Relaxed surfaces of Rb4SnO4 (I41/acd)

Miller indices refer to the conventional cell with roughly a = 9.8 Å, c = 16.3 Å. A slab's termination, or an adsorbate's site, needn't be the most stable one. Unless it was free, the lattice is the bulk crystal's, which may come from another functional.

A (100) slab (48 O, 48 Rb and 12 Sn atoms), relaxed in r2SCAN with the first 40 atoms held:
108
Lattice="9.8273 0 0 0 15.954 0 0 0 30.6409" pbc="T T F"
Rb 1.072 0 12.864
Rb 5.985 0 12.864
Rb 3.842 7.977 12.864
Rb 8.756 7.977 12.864
Rb 0 3.989 13.935
Rb 4.914 11.966 13.935
O 6.326 3.036 14.013
O 3.501 4.941 14.013
O 8.415 11.013 14.013
O 1.412 12.918 14.013
Rb 3.69 1.994 14.087
Rb 6.137 5.983 14.087
Rb 1.223 9.971 14.087
Rb 8.604 13.96 14.087
O 8.678 0.952 14.276
O 1.15 7.025 14.276
O 6.063 8.929 14.276
O 3.764 15.002 14.276
Sn 7.37 1.994 15.32
Sn 2.457 5.983 15.32
Sn 7.37 9.971 15.32
Sn 2.457 13.96 15.32
O 6.063 0.952 16.365
O 3.764 7.025 16.365
O 8.678 8.929 16.365
O 1.15 15.002 16.365
Rb 1.223 1.994 16.554
O 8.415 3.036 16.628
O 1.412 4.941 16.628
Rb 8.604 5.983 16.554
Rb 3.69 9.971 16.554
O 6.326 11.013 16.628
O 3.501 12.918 16.628
Rb 6.137 13.96 16.554
Rb 4.914 3.989 16.706
Rb 0 11.966 16.706
Rb 3.842 0 17.777
Rb 8.756 0 17.777
Rb 1.072 7.977 17.777
Rb 5.985 7.977 17.777
Rb 5.001 4.732 8.04
Rb 0.087 11.222 8.04
O 7.307 6.672 8.522
O 2.394 9.282 8.522
Rb 9.8 3.801 8.643
Rb 4.886 12.153 8.643
Rb 5.516 1.229 9.071
Rb 0.602 14.725 9.071
Rb 0.136 7.753 9.18
Rb 5.05 8.201 9.18
O 0.921 1.341 9.389
O 5.835 14.613 9.389
O 3.001 3.757 9.52
O 7.914 12.197 9.52
O 6.981 3.756 9.723
O 2.067 12.199 9.723
Sn 7.357 5.657 10.207
Sn 2.443 10.297 10.207
Sn 2.321 2.163 10.481
Sn 7.235 13.791 10.481
O 9.14 5.765 11.024
O 4.226 10.189 11.024
O 3.795 1.037 11.159
O 8.709 14.917 11.159
Rb 8.569 1.882 11.379
O 5.933 6.433 11.35
O 1.019 9.521 11.35
Rb 3.655 14.072 11.379
Rb 1.904 5.482 11.648
Rb 6.818 10.472 11.648
Rb 4.969 3.825 11.773
Rb 0.055 12.129 11.773
O 1.416 2.723 12.143
O 6.33 13.231 12.143
O 3.497 2.723 18.498
O 8.411 13.231 18.498
Rb 9.772 3.825 18.868
Rb 4.859 12.129 18.868
Rb 3.009 5.482 18.993
Rb 7.923 10.472 18.993
Rb 6.172 1.882 19.262
O 8.808 6.433 19.291
O 3.895 9.521 19.291
Rb 1.258 14.072 19.262
O 1.118 1.037 19.482
O 6.032 14.917 19.482
O 5.601 5.765 19.617
O 0.688 10.189 19.617
Sn 2.592 2.163 20.16
Sn 7.506 13.791 20.16
Sn 7.384 5.657 20.434
Sn 2.47 10.297 20.434
O 7.76 3.756 20.918
O 2.847 12.199 20.918
O 1.913 3.757 21.121
O 6.827 12.197 21.121
O 3.992 1.341 21.252
O 8.906 14.613 21.252
Rb 4.777 7.753 21.461
Rb 9.691 8.201 21.461
Rb 9.225 1.229 21.57
Rb 4.311 14.725 21.57
Rb 4.941 3.801 21.998
Rb 0.027 12.153 21.998
O 7.433 6.672 22.118
O 2.52 9.282 22.118
Rb 9.74 4.732 22.601
Rb 4.826 11.222 22.601

A (100) slab (48 O, 48 Rb and 12 Sn atoms), relaxed in r2SCAN with the first 36 atoms held:
108
Lattice="9.8273 0 0 0 15.954 0 0 0 29.5694" pbc="T T F"
Rb 1.072 0 12.864
Rb 5.985 0 12.864
Rb 3.842 7.977 12.864
Rb 8.756 7.977 12.864
Rb 0 3.989 13.935
Rb 4.914 11.966 13.935
O 6.326 3.036 14.013
O 3.501 4.941 14.013
O 8.415 11.013 14.013
O 1.412 12.918 14.013
Rb 3.69 1.994 14.087
Rb 6.137 5.983 14.087
Rb 1.223 9.971 14.087
Rb 8.604 13.96 14.087
O 8.678 0.952 14.276
O 1.15 7.025 14.276
O 6.063 8.929 14.276
O 3.764 15.002 14.276
Sn 7.37 1.994 15.32
Sn 2.457 5.983 15.32
Sn 7.37 9.971 15.32
Sn 2.457 13.96 15.32
O 6.063 0.952 16.365
O 3.764 7.025 16.365
O 8.678 8.929 16.365
O 1.15 15.002 16.365
Rb 1.223 1.994 16.554
O 8.415 3.036 16.628
O 1.412 4.941 16.628
Rb 8.604 5.983 16.554
Rb 3.69 9.971 16.554
O 6.326 11.013 16.628
O 3.501 12.918 16.628
Rb 6.137 13.96 16.554
Rb 4.914 3.989 16.706
Rb 0 11.966 16.706
Rb 5.513 2.159 8.517
Rb 4.314 5.818 8.517
Rb 9.228 10.136 8.517
Rb 0.599 13.795 8.517
Rb 0 3.989 8.826
Rb 4.914 11.966 8.826
O 1.874 0.665 8.893
O 7.953 7.312 8.893
O 3.04 8.642 8.893
O 6.788 15.289 8.893
Rb 9.061 0.761 9.327
Rb 0.766 7.216 9.327
Rb 5.679 8.738 9.327
Rb 4.148 15.193 9.327
O 2.836 3.845 9.367
O 6.992 4.132 9.367
O 2.078 11.822 9.367
O 7.749 12.109 9.367
Sn 2.416 2.075 10.168
Sn 7.412 5.902 10.168
Sn 2.498 10.052 10.168
Sn 7.329 13.879 10.168
O 4.062 1.412 11.037
O 5.765 6.565 11.037
O 0.851 9.389 11.037
O 8.976 14.542 11.037
O 0.869 2.458 11.327
O 8.958 5.519 11.327
O 4.044 10.435 11.327
O 5.783 13.496 11.327
Rb 7.988 2.572 11.83
Rb 4.914 3.989 11.792
Rb 1.839 5.405 11.83
Rb 6.753 10.549 11.83
Rb 0 11.966 11.792
Rb 3.074 13.382 11.83
Rb 8.831 0.083 17.951
Rb 0.997 7.894 17.951
Rb 5.91 8.06 17.951
Rb 3.917 15.871 17.951
O 3.522 2.574 18.302
O 6.305 5.403 18.302
O 1.392 10.551 18.302
O 8.435 13.38 18.302
Rb 0 3.989 18.968
Rb 4.914 11.966 18.968
Rb 6.178 2.008 19.272
Rb 3.649 5.969 19.272
Rb 8.563 9.985 19.272
Rb 1.264 13.946 19.272
O 1.025 1.324 19.493
O 8.802 6.653 19.493
O 3.888 9.301 19.493
O 5.939 14.63 19.493
Sn 2.643 2.333 20.055
Sn 7.184 5.644 20.055
Sn 2.27 10.31 20.055
Sn 7.557 13.621 20.055
O 7.576 3.872 20.842
O 2.252 4.105 20.842
O 7.165 11.849 20.842
O 2.662 12.082 20.842
O 3.963 1.362 21.133
O 5.864 6.615 21.133
O 0.95 9.339 21.133
O 8.877 14.592 21.133
Rb 9.171 1.313 21.628
Rb 0.656 6.664 21.628
Rb 5.57 9.29 21.628
Rb 4.258 14.641 21.628
Rb 4.914 3.989 22.188
Rb 0 11.966 22.188
